Relaxed structures: InAs/In0.75Al0.25As0.1875P0.8125 on In0.75Al0.25As(001)

Each layer is strained to the substrate's lattice, and an alloy is one quasirandom cell.

Bulk In0.75Al0.25As0.1875P0.8125, strained in its (001) plane (4 Al, 3 As, 12 In and 13 P atoms), relaxed in r2SCAN+rVV10:
32
Lattice="8.4584 0 0 0 8.4584 0 0 0 11.2385" pbc="T T T"
In 4.256 0.021 0.652
In 8.433 0.021 0.656
Al 0.01 4.215 0.681
Al 4.221 4.216 0.671
P 2.116 4.23 1.922
P 6.344 4.213 1.894
P 6.353 0.006 2.103
As 2.106 8.456 2.141
In 2.092 2.218 3.515
In 6.361 2.172 3.453
In 2.094 6.238 3.523
In 6.362 6.279 3.456
P 4.248 2.13 4.879
P 4.241 6.328 4.906
P 8.433 2.232 4.967
P 8.443 6.226 4.992
In 4.252 0.015 6.323
In 8.436 0.014 6.324
In 4.261 4.215 6.325
Al 8.417 4.214 6.309
P 6.448 4.227 7.643
As 2.009 4.127 7.715
P 6.344 8.456 7.792
As 2.115 0.101 7.874
Al 2.099 2.176 9.232
In 6.364 2.174 9.154
In 2.101 6.286 9.222
In 6.365 6.281 9.155
P 4.149 2.241 10.526
P 0.085 2.23 10.557
P 4.251 6.226 10.61
P 8.441 6.234 10.642

A superlattice of the two layers (6 Al, 28 As, 42 In and 20 P atoms), relaxed in r2SCAN:
96
Lattice="8.4584 0 0 0 8.4584 0 0 0 35.4833" pbc="T T T"
In 4.233 8.453 0.75
In 8.457 8.453 0.749
In 4.245 4.232 0.817
In 8.444 4.232 0.808
As 2.113 4.231 2.339
As 2.115 8.454 2.304
As 6.345 8.456 2.312
As 6.347 4.23 2.369
In 2.115 2.107 3.873
In 6.344 2.101 3.886
In 2.115 6.35 3.878
In 6.344 6.356 3.889
As 0.004 2.109 5.432
As 4.226 2.109 5.433
As 0.003 6.349 5.435
As 4.226 6.349 5.435
In 0.002 0 6.988
In 4.227 0 6.989
In 0.001 4.229 6.984
In 4.228 4.229 6.985
As 2.114 0 8.537
As 6.344 0 8.535
As 2.114 4.229 8.542
As 6.344 4.229 8.54
In 2.113 2.109 10.091
In 6.344 2.109 10.091
In 2.113 6.35 10.091
In 6.344 6.349 10.091
As 0 2.1 11.645
As 4.228 2.099 11.641
As 0 6.359 11.645
As 4.228 6.359 11.642
In 4.229 0.001 13.223
In 8.458 0.001 13.227
In 0.004 4.229 13.17
In 4.224 4.229 13.164
As 2.118 4.229 14.713
As 6.339 4.23 14.695
As 2.116 0.001 14.792
As 6.341 0 14.792
In 2.118 2.15 16.308
In 6.339 2.16 16.294
In 2.118 6.309 16.306
In 6.339 6.299 16.294
As 8.451 2.229 17.849
As 8.452 6.23 17.844
As 4.235 2.221 17.868
As 4.234 6.239 17.863
In 8.418 8.456 19.249
Al 4.23 4.233 19.291
Al 8.456 4.233 19.281
In 4.268 8.456 19.292
P 2.109 4.233 20.527
P 6.347 4.24 20.524
P 6.365 8.447 20.742
As 2.091 8.453 20.748
In 2.088 2.215 22.129
In 6.365 2.172 22.069
In 2.09 6.241 22.144
In 6.365 6.284 22.111
P 4.247 2.133 23.495
P 4.232 6.327 23.539
P 8.433 2.236 23.59
P 8.452 6.224 23.631
In 4.247 0.019 24.95
Al 8.418 4.212 24.939
In 8.44 0.018 24.957
In 4.257 4.212 24.956
As 2.007 4.123 26.349
P 6.448 4.228 26.271
P 6.343 8.456 26.419
As 2.115 0.103 26.51
In 6.366 2.174 27.782
In 6.368 6.28 27.787
Al 2.097 2.179 27.869
In 2.099 6.282 27.856
P 4.15 2.248 29.149
P 0.084 2.231 29.196
P 4.253 6.219 29.239
P 8.44 6.234 29.287
In 4.256 0.024 30.5
In 8.433 0.024 30.543
Al 4.224 4.213 30.546
Al 0.009 4.213 30.566
P 2.121 4.225 31.807
P 6.341 4.202 31.786
As 2.128 0.001 32.003
P 6.333 0.017 31.968
In 6.34 6.291 33.317
In 2.12 2.208 33.399
In 6.339 2.161 33.357
In 2.12 6.247 33.391
P 4.241 2.147 34.829
P 8.448 2.142 34.819
P 4.249 6.309 34.81
P 8.44 6.314 34.801
